Relaxed structures from a DFT study of an adlayer of acac on Mo(321)

They can include metastable forms and reference structures, such as a clean host or a free molecule. Learned potentials proposed many of the starting structures, and made any amorphous part.

A slab (C10H14Mo99O4), relaxed in rev-vdW-DF2 with the first 45 atoms held:
127
Lattice="13.6343 0 0 -5.9991 12.2436 0 0 0 30" pbc="T T F"
Mo 0 0 6
Mo 2.363 1.36 6
Mo 4.727 2.721 6
Mo 7.09 4.081 6
Mo 9.453 5.442 6
Mo -1.818 6.802 6
Mo 0.545 8.162 6
Mo 2.909 9.523 6
Mo 5.272 10.883 6
Mo 9.271 0.291 6.841
Mo 11.635 1.652 6.841
Mo 0.364 3.012 6.841
Mo 2.727 4.373 6.841
Mo 5.09 5.733 6.841
Mo 7.453 7.093 6.841
Mo -3.818 8.454 6.841
Mo -1.454 9.814 6.841
Mo 0.909 11.175 6.841
Mo 4.908 0.583 7.683
Mo 7.272 1.943 7.683
Mo 9.635 3.304 7.683
Mo -1.636 4.664 7.683
Mo 0.727 6.025 7.683
Mo 3.09 7.385 7.683
Mo 5.454 8.745 7.683
Mo 7.817 10.106 7.683
Mo -3.454 11.466 7.683
Mo 0.545 0.875 8.525
Mo 2.909 2.235 8.525
Mo 5.272 3.595 8.525
Mo 7.635 4.956 8.525
Mo 9.998 6.316 8.525
Mo -1.272 7.677 8.525
Mo 1.091 9.037 8.525
Mo 3.454 10.397 8.525
Mo 5.817 11.758 8.525
Mo 9.817 1.166 9.366
Mo 12.18 2.526 9.366
Mo 0.909 3.887 9.366
Mo 3.272 5.247 9.366
Mo 5.636 6.608 9.366
Mo 7.999 7.968 9.366
Mo -3.272 9.328 9.366
Mo -0.909 10.689 9.366
Mo 1.454 12.049 9.366
Mo 3.093 0.117 10.215
Mo 5.454 1.474 10.221
Mo 7.824 2.829 10.222
Mo 10.187 4.192 10.223
Mo -1.085 5.546 10.219
Mo 1.272 6.922 10.217
Mo 3.636 8.283 10.219
Mo 6 9.644 10.216
Mo -5.262 10.992 10.216
Mo -3.061 7.207 11.045
Mo -0.715 8.554 11.032
Mo 12.39 0.424 11.067
Mo 1.129 1.778 11.066
Mo 3.486 3.141 11.065
Mo 5.848 4.505 11.071
Mo 8.214 5.857 11.074
Mo 1.644 9.942 11.083
Mo 4.018 11.307 11.072
Mo 7.979 0.694 11.881
Mo 10.367 2.066 11.923
Mo -0.884 3.429 11.898
Mo 1.48 4.792 11.902
Mo 3.837 6.155 11.902
Mo 6.192 7.523 11.9
Mo 8.553 8.84 11.869
Mo -2.721 10.211 11.921
Mo -0.383 11.566 11.889
Mo 3.674 0.982 12.795
Mo 6.03 2.318 12.775
Mo 8.364 3.671 12.773
Mo 10.746 5.074 12.785
Mo -0.534 6.416 12.756
Mo 1.812 7.801 12.78
Mo 4.188 9.151 12.771
Mo 6.575 10.504 12.765
Mo -4.717 11.835 12.77
Mo 12.872 1.246 13.483
Mo 1.607 2.594 13.484
Mo 3.982 3.954 13.475
Mo 6.317 5.315 13.478
Mo 8.671 6.701 13.457
Mo -0.191 9.406 13.549
Mo 2.171 10.832 13.465
Mo 4.503 12.149 13.464
Mo -2.559 8.119 13.565
Mo -0.342 4.239 14.234
Mo 2.016 5.591 14.22
Mo 4.345 6.949 14.215
Mo 6.746 8.353 14.22
Mo 10.981 2.926 14.274
Mo -4.584 9.688 14.329
Mo -2.238 11.2 14.293
Mo 6.207 0.117 14.358
Mo 8.534 1.573 14.373
C -1.288 8.761 15.616
C -2.763 8.84 15.801
C -0.303 9.848 15.763
O 7.218 1.239 15.939
O 9.657 2.53 15.9
O -3.323 10.148 15.889
O -0.799 11.169 15.858
H -0.886 7.799 15.952
H 1.308 8.604 16.494
H 1.67 10.345 16.511
H -2.97 6.883 16.678
C 0.876 9.598 16.677
H 9.213 7.9 16.834
C -3.321 7.909 16.86
C 9.351 2.858 17.137
C 7.121 1.717 17.159
H 5.007 1.881 17.28
H 10.536 4.619 17.265
C 8.146 2.477 17.732
H 0.554 9.662 17.735
C 10.37 3.69 17.839
H 5.64 0.348 17.879
C 5.836 1.431 17.858
H 11.336 3.161 17.865
H -2.994 8.231 17.866
H 7.98 2.821 18.752
H 5.827 1.837 18.875
H 10.063 3.942 18.86

A slab (C15H21Mo99O6), relaxed in rev-vdW-DF2 with the first 45 atoms held:
141
Lattice="13.6343 0 0 -5.9991 12.2436 0 0 0 30" pbc="T T F"
Mo 0 0 6
Mo 2.363 1.36 6
Mo 4.727 2.721 6
Mo 7.09 4.081 6
Mo 9.453 5.442 6
Mo -1.818 6.802 6
Mo 0.545 8.162 6
Mo 2.909 9.523 6
Mo 5.272 10.883 6
Mo 9.271 0.291 6.841
Mo 11.635 1.652 6.841
Mo 0.364 3.012 6.841
Mo 2.727 4.373 6.841
Mo 5.09 5.733 6.841
Mo 7.453 7.093 6.841
Mo -3.818 8.454 6.841
Mo -1.454 9.814 6.841
Mo 0.909 11.175 6.841
Mo 4.908 0.583 7.683
Mo 7.272 1.943 7.683
Mo 9.635 3.304 7.683
Mo -1.636 4.664 7.683
Mo 0.727 6.025 7.683
Mo 3.09 7.385 7.683
Mo 5.454 8.745 7.683
Mo 7.817 10.106 7.683
Mo -3.454 11.466 7.683
Mo 0.545 0.875 8.525
Mo 2.909 2.235 8.525
Mo 5.272 3.595 8.525
Mo 7.635 4.956 8.525
Mo 9.998 6.316 8.525
Mo -1.272 7.677 8.525
Mo 1.091 9.037 8.525
Mo 3.454 10.397 8.525
Mo 5.817 11.758 8.525
Mo 9.817 1.166 9.366
Mo 12.18 2.526 9.366
Mo 0.909 3.887 9.366
Mo 3.272 5.247 9.366
Mo 5.636 6.608 9.366
Mo 7.999 7.968 9.366
Mo -3.272 9.328 9.366
Mo -0.909 10.689 9.366
Mo 1.454 12.049 9.366
Mo 3.084 0.114 10.217
Mo 5.456 1.472 10.219
Mo 7.827 2.828 10.219
Mo 10.185 4.185 10.221
Mo -1.094 5.562 10.222
Mo 1.269 6.925 10.22
Mo 3.632 8.285 10.218
Mo 6.003 9.628 10.223
Mo -5.276 10.999 10.21
Mo 12.383 0.403 11.027
Mo 8.213 5.848 11.043
Mo -3.079 7.199 11.03
Mo 4.022 11.3 11.047
Mo 1.111 1.785 11.065
Mo 3.476 3.143 11.063
Mo 5.847 4.497 11.068
Mo -0.721 8.585 11.083
Mo 1.656 9.95 11.079
Mo 7.994 0.687 11.898
Mo 10.368 2.049 11.913
Mo -0.892 3.427 11.927
Mo 1.475 4.805 11.895
Mo 3.827 6.169 11.898
Mo 6.185 7.477 11.861
Mo 8.551 8.848 11.916
Mo -2.744 10.207 11.879
Mo -0.393 11.584 11.87
Mo 6.541 10.474 12.739
Mo 3.669 0.959 12.774
Mo 6.018 2.313 12.766
Mo 8.371 3.704 12.787
Mo 10.751 5.062 12.757
Mo -0.538 6.436 12.796
Mo 1.821 7.795 12.772
Mo 4.204 9.175 12.764
Mo -4.694 11.867 12.791
Mo 12.92 1.217 13.533
Mo 1.66 2.61 13.478
Mo 3.959 3.954 13.475
Mo 6.298 5.337 13.46
Mo -0.201 9.476 13.465
Mo 2.108 10.826 13.46
Mo 8.699 6.751 13.571
Mo -2.564 8.047 13.551
Mo 4.533 12.224 13.577
Mo 1.993 5.603 14.217
Mo 4.402 7.012 14.215
Mo 10.847 3.004 14.279
Mo -0.286 4.19 14.273
Mo 6.688 8.315 14.319
Mo -4.605 9.841 14.279
Mo 6.142 0.218 14.391
Mo 8.544 1.615 14.37
Mo -2.167 10.985 14.356
C 11.883 0.598 15.602
C 9.95 7.415 15.603
C -0.763 1.691 15.737
C 10.416 0.686 15.827
O -1.239 3.021 15.778
C 8.473 7.523 15.807
C -2.686 8.489 15.761
O 7.1 1.308 15.911
O 9.899 2.001 15.933
O 7.928 8.841 15.88
O -3.179 9.81 15.854
H 6.297 11.884 15.939
H 10.333 6.451 15.956
O -1.142 12.01 15.977
H 0.788 0.434 16.533
H 1.209 2.167 16.503
H -1.096 7.228 16.505
H -0.72 8.965 16.543
C 0.392 1.448 16.681
C -1.522 8.223 16.692
H 4.259 10.971 16.714
H 8.312 5.611 16.778
H 6.832 6.598 16.885
C 7.932 6.634 16.907
H 2.786 11.947 16.886
C 3.883 11.989 16.892
H 7.44 3.693 16.965
C 6.713 1.722 17.099
C 4.728 0.212 17.208
H -3.351 12.026 17.428
C 5.601 1.166 17.734
H 0.054 1.555 17.729
C 7.485 2.852 17.68
H -1.858 8.276 17.746
H 8.55 2.595 17.784
H 10.218 0.076 17.893
H 8.254 7.012 17.895
C -2.415 11.915 17.996
H -2.29 10.834 18.164
H 7.071 3.172 18.643
H 5.379 1.532 18.735
H 3.493 0.181 18.962

A slab (C15H21Mo99O6), relaxed in rev-vdW-DF2 with the first 45 atoms held:
141
Lattice="13.6343 0 0 -5.9991 12.2436 0 0 0 30" pbc="T T F"
Mo 0 0 6
Mo 2.363 1.36 6
Mo 4.727 2.721 6
Mo 7.09 4.081 6
Mo 9.453 5.442 6
Mo -1.818 6.802 6
Mo 0.545 8.162 6
Mo 2.909 9.523 6
Mo 5.272 10.883 6
Mo 9.271 0.291 6.841
Mo 11.635 1.652 6.841
Mo 0.364 3.012 6.841
Mo 2.727 4.373 6.841
Mo 5.09 5.733 6.841
Mo 7.453 7.093 6.841
Mo -3.818 8.454 6.841
Mo -1.454 9.814 6.841
Mo 0.909 11.175 6.841
Mo 4.908 0.583 7.683
Mo 7.272 1.943 7.683
Mo 9.635 3.304 7.683
Mo -1.636 4.664 7.683
Mo 0.727 6.025 7.683
Mo 3.09 7.385 7.683
Mo 5.454 8.745 7.683
Mo 7.817 10.106 7.683
Mo -3.454 11.466 7.683
Mo 0.545 0.875 8.525
Mo 2.909 2.235 8.525
Mo 5.272 3.595 8.525
Mo 7.635 4.956 8.525
Mo 9.998 6.316 8.525
Mo -1.272 7.677 8.525
Mo 1.091 9.037 8.525
Mo 3.454 10.397 8.525
Mo 5.817 11.758 8.525
Mo 9.817 1.166 9.366
Mo 12.18 2.526 9.366
Mo 0.909 3.887 9.366
Mo 3.272 5.247 9.366
Mo 5.636 6.608 9.366
Mo 7.999 7.968 9.366
Mo -3.272 9.328 9.366
Mo -0.909 10.689 9.366
Mo 1.454 12.049 9.366
Mo 3.086 0.122 10.225
Mo 5.449 1.483 10.216
Mo 7.824 2.831 10.218
Mo 10.179 4.192 10.219
Mo -1.098 5.559 10.222
Mo 1.27 6.91 10.223
Mo 3.633 8.278 10.219
Mo 6.004 9.623 10.214
Mo -5.271 11.002 10.214
Mo 12.378 0.394 11.027
Mo 8.217 5.853 11.046
Mo -3.075 7.205 11.027
Mo 4.023 11.292 11.039
Mo 1.1 1.786 11.078
Mo 3.472 3.153 11.073
Mo 5.845 4.502 11.07
Mo -0.712 8.588 11.077
Mo 1.661 9.937 11.068
Mo 8.006 0.686 11.863
Mo 10.364 2.049 11.915
Mo -0.925 3.402 11.887
Mo 1.432 4.778 11.883
Mo 3.806 6.154 11.915
Mo 6.187 7.482 11.852
Mo 8.549 8.853 11.912
Mo -2.72 10.231 11.921
Mo -0.355 11.613 11.893
Mo 6.548 10.475 12.742
Mo 3.658 0.984 12.78
Mo 6.032 2.345 12.768
Mo 8.37 3.71 12.767
Mo 10.768 5.057 12.768
Mo -0.526 6.399 12.791
Mo 1.815 7.756 12.769
Mo 4.222 9.151 12.778
Mo -4.72 11.887 12.791
Mo 12.892 1.239 13.544
Mo 1.627 2.669 13.466
Mo 3.947 3.993 13.462
Mo 6.306 5.362 13.456
Mo -2.539 8.031 13.539
Mo -0.187 9.419 13.477
Mo 2.121 10.782 13.458
Mo 8.718 6.771 13.573
Mo 4.519 12.199 13.562
Mo 6.208 0.197 14.218
Mo 8.526 1.542 14.319
Mo 10.848 3.026 14.282
Mo 4.434 7.029 14.27
Mo 6.722 8.32 14.345
Mo -4.624 9.832 14.267
Mo -2.158 10.986 14.266
Mo -0.321 4.187 14.368
Mo 1.97 5.646 14.38
C 11.786 0.581 15.606
C -3.634 7.45 15.613
C 10.312 0.678 15.804
C 12.78 1.658 15.756
O -1.343 2.983 15.843
C 8.52 7.528 15.816
C -2.646 8.537 15.753
O -3.124 9.864 15.805
O 9.769 1.993 15.896
O 3.13 6.587 15.899
O 7.961 8.836 15.921
H 6.179 11.859 15.946
O 0.72 5.223 15.99
H 10.402 6.495 15.971
H 0.738 0.397 16.498
H 1.121 2.133 16.518
H -1.017 7.322 16.468
H -0.701 9.07 16.535
C 0.317 1.396 16.678
H 8.349 5.565 16.708
C -1.474 8.297 16.678
H 4.084 10.966 16.678
H 6.883 6.556 16.85
C 7.983 6.588 16.879
H 2.652 12.009 16.854
C 3.753 11.998 16.867
C 2.878 6.841 17.166
C 0.744 5.529 17.271
H 3.98 8.659 17.271
H -1.346 5.193 17.597
H -0.01 1.456 17.735
H -1.805 8.325 17.734
C 1.758 6.321 17.819
C 3.868 7.723 17.847
H 10.098 0.067 17.87
H 8.303 6.924 17.884
H 4.861 7.244 17.859
C -0.382 4.999 18.094
H -0.308 3.904 18.187
H 1.661 6.563 18.876
H 3.57 7.958 18.875
H -0.387 5.446 19.095

A slab (C20H28Mo99O8), relaxed in rev-vdW-DF2 with the first 45 atoms held:
155
Lattice="13.6343 0 0 -5.9991 12.2436 0 0 0 30" pbc="T T F"
Mo 0 0 6
Mo 2.363 1.36 6
Mo 4.727 2.721 6
Mo 7.09 4.081 6
Mo 9.453 5.442 6
Mo -1.818 6.802 6
Mo 0.545 8.162 6
Mo 2.909 9.523 6
Mo 5.272 10.883 6
Mo 9.271 0.291 6.841
Mo 11.635 1.652 6.841
Mo 0.364 3.012 6.841
Mo 2.727 4.373 6.841
Mo 5.09 5.733 6.841
Mo 7.453 7.093 6.841
Mo -3.818 8.454 6.841
Mo -1.454 9.814 6.841
Mo 0.909 11.175 6.841
Mo 4.908 0.583 7.683
Mo 7.272 1.943 7.683
Mo 9.635 3.304 7.683
Mo -1.636 4.664 7.683
Mo 0.727 6.025 7.683
Mo 3.09 7.385 7.683
Mo 5.454 8.745 7.683
Mo 7.817 10.106 7.683
Mo -3.454 11.466 7.683
Mo 0.545 0.875 8.525
Mo 2.909 2.235 8.525
Mo 5.272 3.595 8.525
Mo 7.635 4.956 8.525
Mo 9.998 6.316 8.525
Mo -1.272 7.677 8.525
Mo 1.091 9.037 8.525
Mo 3.454 10.397 8.525
Mo 5.817 11.758 8.525
Mo 9.817 1.166 9.366
Mo 12.18 2.526 9.366
Mo 0.909 3.887 9.366
Mo 3.272 5.247 9.366
Mo 5.636 6.608 9.366
Mo 7.999 7.968 9.366
Mo -3.272 9.328 9.366
Mo -0.909 10.689 9.366
Mo 1.454 12.049 9.366
Mo 3.079 0.123 10.221
Mo 5.452 1.476 10.222
Mo 7.824 2.828 10.222
Mo 10.175 4.188 10.22
Mo -1.1 5.563 10.224
Mo 1.268 6.918 10.225
Mo 3.63 8.281 10.223
Mo 5.999 9.624 10.219
Mo -5.282 11.003 10.213
Mo 12.378 0.394 11.025
Mo 8.215 5.848 11.041
Mo -3.079 7.198 11.027
Mo 4.021 11.297 11.043
Mo 1.101 1.784 11.071
Mo 3.471 3.154 11.069
Mo 5.847 4.502 11.068
Mo -0.718 8.587 11.081
Mo 1.657 9.95 11.077
Mo 7.991 0.684 11.896
Mo 10.366 2.047 11.911
Mo -0.925 3.405 11.881
Mo 1.433 4.781 11.878
Mo 3.803 6.156 11.913
Mo 6.187 7.478 11.851
Mo 8.544 8.848 11.908
Mo -2.749 10.211 11.874
Mo -0.398 11.587 11.868
Mo 6.545 10.467 12.743
Mo 3.666 0.961 12.768
Mo 6.017 2.313 12.758
Mo 8.38 3.696 12.787
Mo 10.77 5.047 12.765
Mo -0.524 6.406 12.787
Mo 1.816 7.763 12.766
Mo 4.217 9.148 12.775
Mo -4.694 11.869 12.791
Mo 12.903 1.242 13.523
Mo 1.635 2.662 13.459
Mo 3.945 3.984 13.456
Mo 6.3 5.351 13.454
Mo -2.557 8.056 13.529
Mo -0.202 9.469 13.46
Mo 2.102 10.815 13.454
Mo 8.712 6.757 13.567
Mo 4.524 12.214 13.567
Mo 10.869 2.995 14.304
Mo 4.433 7.029 14.268
Mo 6.716 8.312 14.334
Mo -4.607 9.829 14.28
Mo -2.163 10.989 14.349
Mo 6.139 0.217 14.387
Mo 8.538 1.613 14.357
Mo -0.298 4.186 14.358
Mo 1.973 5.647 14.376
C 11.872 0.555 15.601
C 9.991 7.42 15.6
C -0.782 1.648 15.733
C -2.663 8.509 15.743
C 10.407 0.645 15.811
O -1.282 2.969 15.839
C 8.512 7.505 15.806
O -3.174 9.822 15.85
O 7.092 1.316 15.898
O 9.888 1.962 15.926
H 10.392 6.46 15.944
O 3.132 6.587 15.897
O 7.95 8.816 15.911
H 6.286 11.833 15.916
O 0.721 5.228 15.986
O -1.144 12.011 15.975
H 0.81 0.391 16.441
H -1.004 7.303 16.404
H 1.206 2.127 16.469
H -0.711 9.049 16.515
C 0.401 1.391 16.64
C -1.474 8.264 16.647
H 4.252 10.931 16.686
H 8.424 5.582 16.765
H 6.894 6.49 16.837
H 2.764 11.89 16.837
H 7.415 3.71 16.936
C 7.99 6.584 16.89
C 3.861 11.943 16.864
C 6.708 1.732 17.087
C 4.729 0.214 17.206
C 2.885 6.832 17.168
C 0.749 5.523 17.27
H 3.973 8.658 17.288
H -3.351 12.037 17.437
H -1.345 5.224 17.604
C 5.602 1.172 17.728
H 0.092 1.447 17.703
H 8.543 2.626 17.75
C 7.475 2.873 17.655
H -1.787 8.253 17.711
C 1.768 6.306 17.821
H 4.877 7.244 17.838
C 3.878 7.712 17.849
H 10.174 0.027 17.875
H 8.268 6.972 17.889
C -2.412 11.917 17.998
C -0.382 4.994 18.089
H -0.333 3.896 18.151
H -2.295 10.834 18.158
H 7.067 3.193 18.622
H 5.381 1.54 18.73
H 1.674 6.542 18.881
H 3.591 7.927 18.885
H 3.504 0.179 18.967
H -0.371 5.417 19.101

A slab (C20H28Mo99O8), relaxed in rev-vdW-DF2 with the first 45 atoms held:
155
Lattice="13.6343 0 0 -5.9991 12.2436 0 0 0 30" pbc="T T F"
Mo 0 0 6
Mo 2.363 1.36 6
Mo 4.727 2.721 6
Mo 7.09 4.081 6
Mo 9.453 5.442 6
Mo -1.818 6.802 6
Mo 0.545 8.162 6
Mo 2.909 9.523 6
Mo 5.272 10.883 6
Mo 9.271 0.291 6.841
Mo 11.635 1.652 6.841
Mo 0.364 3.012 6.841
Mo 2.727 4.373 6.841
Mo 5.09 5.733 6.841
Mo 7.453 7.093 6.841
Mo -3.818 8.454 6.841
Mo -1.454 9.814 6.841
Mo 0.909 11.175 6.841
Mo 4.908 0.583 7.683
Mo 7.272 1.943 7.683
Mo 9.635 3.304 7.683
Mo -1.636 4.664 7.683
Mo 0.727 6.025 7.683
Mo 3.09 7.385 7.683
Mo 5.454 8.745 7.683
Mo 7.817 10.106 7.683
Mo -3.454 11.466 7.683
Mo 0.545 0.875 8.525
Mo 2.909 2.235 8.525
Mo 5.272 3.595 8.525
Mo 7.635 4.956 8.525
Mo 9.998 6.316 8.525
Mo -1.272 7.677 8.525
Mo 1.091 9.037 8.525
Mo 3.454 10.397 8.525
Mo 5.817 11.758 8.525
Mo 9.817 1.166 9.366
Mo 12.18 2.526 9.366
Mo 0.909 3.887 9.366
Mo 3.272 5.247 9.366
Mo 5.636 6.608 9.366
Mo 7.999 7.968 9.366
Mo -3.272 9.328 9.366
Mo -0.909 10.689 9.366
Mo 1.454 12.049 9.366
Mo 3.079 0.123 10.221
Mo 5.452 1.476 10.222
Mo 7.824 2.828 10.222
Mo 10.175 4.188 10.22
Mo -1.1 5.563 10.224
Mo 1.268 6.918 10.225
Mo 3.63 8.281 10.223
Mo 5.999 9.624 10.219
Mo -5.282 11.003 10.212
Mo 12.378 0.394 11.025
Mo 8.215 5.848 11.041
Mo -3.079 7.198 11.027
Mo 4.021 11.298 11.043
Mo 1.101 1.784 11.071
Mo 3.471 3.154 11.069
Mo 5.847 4.502 11.068
Mo -0.718 8.587 11.081
Mo 1.658 9.95 11.077
Mo 7.991 0.684 11.896
Mo 10.366 2.047 11.912
Mo -0.925 3.405 11.881
Mo 1.433 4.781 11.878
Mo 3.803 6.156 11.913
Mo 6.187 7.478 11.851
Mo 8.544 8.848 11.908
Mo -2.749 10.211 11.874
Mo -0.398 11.587 11.868
Mo 6.545 10.468 12.743
Mo 3.666 0.961 12.768
Mo 6.017 2.313 12.758
Mo 8.38 3.696 12.787
Mo 10.771 5.048 12.765
Mo -0.524 6.406 12.787
Mo 1.816 7.763 12.765
Mo 4.217 9.149 12.775
Mo -4.694 11.868 12.791
Mo 12.903 1.243 13.523
Mo 1.635 2.661 13.458
Mo 3.945 3.984 13.456
Mo 6.299 5.351 13.454
Mo -2.557 8.056 13.529
Mo -0.202 9.47 13.459
Mo 2.103 10.816 13.455
Mo 8.712 6.757 13.566
Mo 4.524 12.213 13.567
Mo 10.87 2.995 14.303
Mo 4.432 7.029 14.268
Mo 6.715 8.311 14.334
Mo -4.608 9.829 14.279
Mo -2.163 10.989 14.349
Mo 6.138 0.218 14.387
Mo 8.538 1.614 14.357
Mo -0.298 4.186 14.357
Mo 1.973 5.646 14.376
C 11.873 0.555 15.602
C 9.99 7.421 15.6
C -0.781 1.649 15.733
C -2.664 8.511 15.743
C 10.408 0.645 15.811
O -1.282 2.969 15.839
C 8.511 7.506 15.806
O -3.176 9.824 15.849
O 7.093 1.314 15.9
O 9.889 1.963 15.925
H 10.391 6.461 15.946
O 3.129 6.592 15.896
O 7.949 8.816 15.911
H 6.287 11.834 15.916
O 0.72 5.229 15.986
O -1.145 12.01 15.974
H 0.813 0.392 16.44
H -1.004 7.306 16.402
H 1.206 2.128 16.469
H -0.713 9.052 16.514
C 0.402 1.392 16.64
C -1.475 8.266 16.646
H 4.256 10.934 16.69
H 8.416 5.579 16.756
H 6.892 6.495 16.837
H 2.765 11.89 16.837
C 7.989 6.583 16.887
C 3.862 11.945 16.866
H 7.399 3.71 16.962
C 6.711 1.724 17.092
C 4.73 0.208 17.208
C 2.876 6.847 17.163
C 0.745 5.53 17.268
H 3.936 8.688 17.274
H -3.351 12.041 17.442
H -1.348 5.227 17.6
C 5.605 1.162 17.733
H 0.093 1.446 17.703
H 8.55 2.622 17.74
C 7.478 2.862 17.666
H -1.788 8.255 17.71
C 1.759 6.321 17.817
H 4.865 7.29 17.824
C 3.859 7.742 17.838
H 10.174 0.033 17.876
H 8.271 6.965 17.887
C -2.411 11.91 17.998
C -0.385 5.001 18.087
H -2.3 10.825 18.148
H -0.335 3.903 18.154
H 7.084 3.164 18.644
H 5.387 1.525 18.736
H 1.661 6.564 18.875
H 3.574 7.957 18.875
H 3.511 0.165 18.973
H -0.376 5.428 19.098

A slab (C20H28Mo99O8), relaxed in rev-vdW-DF2 with the first 45 atoms held:
155
Lattice="13.6343 0 0 -5.9991 12.2436 0 0 0 30" pbc="T T F"
Mo 0 0 6
Mo 2.363 1.36 6
Mo 4.727 2.721 6
Mo 7.09 4.081 6
Mo 9.453 5.442 6
Mo -1.818 6.802 6
Mo 0.545 8.162 6
Mo 2.909 9.523 6
Mo 5.272 10.883 6
Mo 9.271 0.291 6.841
Mo 11.635 1.652 6.841
Mo 0.364 3.012 6.841
Mo 2.727 4.373 6.841
Mo 5.09 5.733 6.841
Mo 7.453 7.093 6.841
Mo -3.818 8.454 6.841
Mo -1.454 9.814 6.841
Mo 0.909 11.175 6.841
Mo 4.908 0.583 7.683
Mo 7.272 1.943 7.683
Mo 9.635 3.304 7.683
Mo -1.636 4.664 7.683
Mo 0.727 6.025 7.683
Mo 3.09 7.385 7.683
Mo 5.454 8.745 7.683
Mo 7.817 10.106 7.683
Mo -3.454 11.466 7.683
Mo 0.545 0.875 8.525
Mo 2.909 2.235 8.525
Mo 5.272 3.595 8.525
Mo 7.635 4.956 8.525
Mo 9.998 6.316 8.525
Mo -1.272 7.677 8.525
Mo 1.091 9.037 8.525
Mo 3.454 10.397 8.525
Mo 5.817 11.758 8.525
Mo 9.817 1.166 9.366
Mo 12.18 2.526 9.366
Mo 0.909 3.887 9.366
Mo 3.272 5.247 9.366
Mo 5.636 6.608 9.366
Mo 7.999 7.968 9.366
Mo -3.272 9.328 9.366
Mo -0.909 10.689 9.366
Mo 1.454 12.049 9.366
Mo 3.084 0.124 10.2
Mo 5.453 1.479 10.221
Mo 7.826 2.829 10.222
Mo 10.173 4.2 10.224
Mo -1.1 5.562 10.223
Mo 1.271 6.919 10.226
Mo 3.635 8.278 10.219
Mo 6.002 9.629 10.231
Mo -5.276 10.999 10.212
Mo 12.373 0.395 11.019
Mo 8.204 5.851 11.037
Mo 4.022 11.292 11.045
Mo 1.109 1.773 11.071
Mo 3.478 3.155 11.066
Mo 5.845 4.505 11.073
Mo -3.079 7.217 11.082
Mo -0.717 8.579 11.068
Mo 1.666 9.947 11.072
Mo -2.744 10.211 11.85
Mo 7.994 0.676 11.888
Mo 10.368 2.041 11.908
Mo -0.918 3.403 11.874
Mo 1.431 4.78 11.875
Mo 3.805 6.151 11.916
Mo 6.181 7.477 11.86
Mo 8.546 8.86 11.947
Mo -0.397 11.578 11.862
Mo 6.556 10.508 12.723
Mo 3.659 0.957 12.762
Mo 6.027 2.31 12.754
Mo 8.377 3.675 12.78
Mo 10.778 5.042 12.766
Mo -0.516 6.405 12.78
Mo 1.805 7.766 12.751
Mo 4.23 9.144 12.774
Mo -4.71 11.872 12.774
Mo 1.636 2.654 13.45
Mo -0.235 9.473 13.448
Mo 12.902 1.24 13.525
Mo 3.941 3.987 13.454
Mo 6.316 5.35 13.465
Mo 8.684 6.687 13.546
Mo 2.11 10.814 13.45
Mo -2.524 8.138 13.553
Mo 4.526 12.205 13.572
Mo 10.873 2.987 14.29
Mo 4.397 7.056 14.294
Mo -4.464 9.738 14.305
Mo -2.212 11.133 14.306
Mo 6.173 0.204 14.375
Mo 8.538 1.593 14.366
Mo -0.299 4.17 14.357
Mo 1.968 5.604 14.365
Mo 6.662 8.244 14.382
O -3.318 8.248 15.508
C 11.862 0.565 15.583
C 9.634 7.023 15.624
C -0.786 1.656 15.728
C 10.396 0.677 15.819
O -1.29 2.975 15.839
O 7.082 1.31 15.905
O 9.884 2 15.922
H -2.192 5.897 15.93
O 2.983 6.762 15.855
O 7.768 9.494 15.856
H 6.268 11.843 15.908
O 0.76 5.127 16.006
C 8.225 7.101 16
O -1.135 11.956 15.96
H 0.789 0.386 16.441
H 9.954 5.019 16.387
C 10.447 6.004 16.389
H 7.835 6.176 16.437
C 7.475 8.264 16.407
H 2.638 9.352 16.449
H 1.195 2.122 16.487
C 0.386 1.387 16.645
H 4.294 11.012 16.791
H 7.339 3.72 16.946
C 2.446 7.32 16.925
H 2.783 11.945 16.915
C 3.88 12.02 16.922
C 6.674 1.718 17.091
C 4.735 0.145 17.198
C 0.673 5.591 17.234
C 2.961 8.668 17.261
H 4.059 8.682 17.253
H -3.062 6.337 17.439
H -3.349 12.002 17.45
C 1.416 6.703 17.636
C 5.58 1.123 17.726
H 0.065 1.439 17.705
C 7.413 2.878 17.662
H -1.17 4.564 17.652
C 6.72 8.3 17.703
H 6.008 9.138 17.709
H 8.487 2.654 17.76
H 10.201 0.165 17.907
H 6.179 7.359 17.874
H -2.294 10.683 17.969
C -2.395 11.782 17.959
C -0.252 4.878 18.165
H 2.578 9.04 18.22
H 0.231 3.955 18.528
H 7.421 8.452 18.545
H 6.998 3.185 18.63
H 1.153 7.148 18.596
H 5.35 1.475 18.731
H -0.493 5.504 19.034
H -2.442 12.153 18.989
